Relaxed structures: Fm-3m SrF2(110) on P63/mmc WS2(0001)

3 cells of SrF2(110) on 8 of WS2(0001), with [001] along [1-100]; the film is strained by +3.4% and −5.0% in the plane and +0.7% along its normal. The learned potential PET-MAD placed the film on the substrate, for up to three pairs of terminations. DFT then relaxed up to 6 Å on each side of the interface, with the rest of the substrate held and the rest of the film rigid, and the same atoms of each slab alone.

The interface (54 F, 64 S, 27 Sr and 32 W atoms), relaxed in r2SCAN+rVV10:
177
Lattice="0 5.4861 0 -12.6696 0 0 0 0 56" pbc="T T F"
S -11.085 0.913 7.462
S -7.917 0.913 7.462
S -4.75 0.913 7.462
S -1.583 0.913 7.462
S -9.501 3.656 7.462
S -6.334 3.656 7.462
S -3.166 3.656 7.462
S 0.001 3.656 7.462
W -9.503 1.827 9.023
W -6.335 1.827 9.023
W -3.168 1.827 9.023
W 0 1.827 9.023
W -11.086 4.57 9.023
W -7.919 4.57 9.023
W -4.752 4.57 9.023
W -1.584 4.57 9.023
S -11.086 0.914 10.585
S -7.918 0.914 10.585
S -4.751 0.914 10.585
S -1.584 0.914 10.585
S -9.502 3.657 10.585
S -6.335 3.657 10.585
S -3.167 3.657 10.585
S 0 3.657 10.585
S -9.502 1.829 13.638
S -6.335 1.829 13.638
S -3.167 1.829 13.638
S 0 1.829 13.638
S -11.086 4.572 13.638
S -7.918 4.572 13.638
S -4.751 4.572 13.638
S -1.584 4.572 13.638
W -11.086 0.914 15.2
W -7.918 0.914 15.2
W -4.751 0.914 15.2
W -1.584 0.914 15.2
W -9.502 3.657 15.2
W -6.335 3.657 15.2
W -3.167 3.657 15.2
W 0 3.657 15.2
S -9.502 1.829 16.762
S -6.335 1.829 16.762
S -3.167 1.829 16.762
S 0 1.829 16.762
S -11.086 4.572 16.762
S -7.918 4.572 16.762
S -4.751 4.572 16.762
S -1.584 4.572 16.762
S -11.086 0.914 19.848
S -7.918 0.914 19.848
S -4.751 0.914 19.848
S -1.584 0.914 19.848
S -9.502 3.657 19.848
S -6.335 3.657 19.848
S -3.167 3.657 19.848
S 0 3.657 19.848
W -9.502 1.829 21.41
W -6.335 1.829 21.41
W -3.167 1.829 21.41
W 0 1.829 21.41
W -11.086 4.572 21.41
W -7.918 4.572 21.41
W -4.751 4.572 21.41
W -1.584 4.572 21.41
S -11.086 0.914 22.971
S -7.918 0.914 22.971
S -4.751 0.914 22.971
S -1.584 0.914 22.971
S -9.502 3.657 22.971
S -6.335 3.657 22.971
S -3.167 3.657 22.971
S 0 3.657 22.971
S -9.507 1.82 26.074
S -6.331 1.819 26.065
S -3.161 1.82 26.082
S 0 1.819 26.089
S -11.09 4.565 26.084
S -7.921 4.562 26.077
S -4.743 4.564 26.08
S -1.58 4.566 26.086
W -11.082 0.91 27.65
W -7.916 0.917 27.634
W -4.752 0.914 27.64
W -9.506 3.641 27.639
W -6.332 3.638 27.632
W -3.161 3.644 27.644
W 0 3.646 27.647
W -1.583 0.908 27.654
S -12.666 1.819 29.223
S -9.496 1.82 29.214
S -6.335 1.821 29.208
S -3.171 1.819 29.219
S -11.081 4.564 29.201
S -7.913 4.565 29.175
S -4.757 4.564 29.184
S -1.583 4.565 29.208
F -6.116 0.258 32.146
F -1.889 3.115 32.141
F -10.328 0.258 32.15
F -1.895 0.256 32.158
F -10.338 3.119 32.15
F -6.112 3.124 32.165
Sr -12.45 4.427 32.242
Sr -8.227 4.426 32.293
Sr -3.998 4.426 32.273
Sr -10.342 1.683 34.131
Sr -6.111 1.682 34.136
Sr -1.887 1.685 34.13
F -12.447 0.324 34.19
F -8.225 0.333 34.218
F -4.002 0.329 34.208
F -12.45 3.042 34.189
F -8.227 3.03 34.218
F -3.998 3.035 34.207
F -10.34 0.298 36.225
F -6.112 0.296 36.228
F -1.888 0.299 36.223
F -10.341 3.066 36.226
F -6.111 3.066 36.227
F -1.887 3.066 36.226
Sr -12.448 4.425 36.246
Sr -8.226 4.424 36.256
Sr -4 4.425 36.252
F -12.448 0.32 38.28
F -8.224 0.32 38.28
F -4.001 0.32 38.28
Sr -10.336 1.681 38.28
Sr -6.113 1.681 38.28
Sr -1.89 1.681 38.28
F -12.448 3.041 38.28
F -8.225 3.041 38.28
F -4.002 3.041 38.28
F -10.336 0.297 40.337
F -6.113 0.297 40.337
F -1.89 0.297 40.337
F -10.336 3.063 40.336
F -6.113 3.063 40.336
F -1.889 3.063 40.336
Sr -12.448 4.424 40.336
Sr -8.225 4.424 40.336
Sr -4.002 4.424 40.336
F -12.448 0.32 42.393
F -8.224 0.32 42.393
F -4.001 0.32 42.393
Sr -10.336 1.681 42.393
Sr -6.113 1.681 42.393
Sr -1.89 1.681 42.393
F -12.448 3.041 42.393
F -8.225 3.041 42.393
F -4.002 3.041 42.393
Sr -12.449 4.424 44.433
Sr -8.225 4.424 44.433
Sr -4.002 4.424 44.433
F -10.336 0.299 44.46
F -6.112 0.299 44.46
F -1.889 0.299 44.46
F -10.335 3.059 44.461
F -6.112 3.059 44.461
F -1.889 3.059 44.461
F -12.448 0.324 46.489
F -8.225 0.324 46.489
F -4.002 0.324 46.489
F -12.448 3.036 46.49
F -8.225 3.036 46.49
F -4.002 3.036 46.49
Sr -10.338 1.681 46.554
Sr -6.115 1.681 46.554
Sr -1.892 1.681 46.554
Sr -12.448 4.423 48.425
Sr -8.225 4.423 48.425
Sr -4.002 4.423 48.425
F -10.335 0.235 48.53
F -6.112 0.235 48.53
F -1.889 0.235 48.53
F -10.335 3.119 48.539
F -6.112 3.119 48.539
F -1.888 3.119 48.539

The strained slab of Fm-3m SrF2(110) alone (54 F and 27 Sr atoms), relaxed in r2SCAN+rVV10:
81
Lattice="0 5.4861 0 -12.6696 0 0 0 0 30.24" pbc="T T F"
F -10.334 0.226 6.926
F -6.112 0.227 6.926
F -1.888 0.225 6.924
F -10.335 3.108 6.918
F -6.113 3.11 6.916
F -1.89 3.108 6.919
Sr -12.447 4.413 7.032
Sr -8.225 4.414 7.032
Sr -4.002 4.413 7.033
Sr -10.337 1.672 8.902
Sr -6.114 1.673 8.9
Sr -1.891 1.671 8.9
F -12.448 0.314 8.967
F -8.223 0.315 8.968
F -4 0.313 8.968
F -12.448 3.029 8.968
F -8.224 3.03 8.966
F -4.005 3.026 8.968
F -10.336 0.292 10.997
F -6.112 0.291 10.999
F -1.889 0.289 10.999
F -10.335 3.054 10.999
F -6.113 3.054 10.999
F -1.89 3.052 10.997
Sr -12.449 4.415 11.025
Sr -8.225 4.416 11.025
Sr -4.002 4.415 11.026
F -12.447 0.312 13.065
F -8.224 0.312 13.065
F -4.001 0.312 13.065
Sr -10.336 1.673 13.065
Sr -6.113 1.673 13.065
Sr -1.89 1.673 13.065
F -12.448 3.032 13.065
F -8.225 3.032 13.065
F -4.001 3.032 13.065
F -10.336 0.289 15.121
F -6.113 0.289 15.121
F -1.89 0.289 15.121
F -10.336 3.055 15.121
F -6.113 3.055 15.121
F -1.889 3.055 15.121
Sr -12.448 4.416 15.121
Sr -8.225 4.416 15.121
Sr -4.001 4.416 15.121
F -12.447 0.312 17.178
F -8.224 0.312 17.178
F -4.001 0.312 17.178
Sr -10.336 1.673 17.178
Sr -6.113 1.673 17.178
Sr -1.89 1.673 17.178
F -12.448 3.032 17.178
F -8.225 3.032 17.178
F -4.001 3.032 17.178
F -10.335 0.291 19.245
F -6.112 0.291 19.245
F -1.889 0.291 19.245
F -10.335 3.051 19.246
F -6.112 3.051 19.246
F -1.889 3.051 19.246
Sr -12.448 4.416 19.218
Sr -8.225 4.416 19.218
Sr -4.002 4.416 19.218
F -12.448 0.316 21.273
F -8.225 0.316 21.273
F -4.001 0.316 21.273
Sr -10.338 1.673 21.339
Sr -6.115 1.673 21.339
Sr -1.892 1.673 21.339
F -12.448 3.028 21.275
F -8.225 3.028 21.275
F -4.002 3.028 21.275
Sr -12.448 4.414 23.21
Sr -8.225 4.414 23.21
Sr -4.002 4.414 23.21
F -10.335 0.227 23.315
F -6.112 0.227 23.315
F -1.889 0.227 23.315
F -10.335 3.111 23.324
F -6.111 3.111 23.324
F -1.888 3.111 23.324
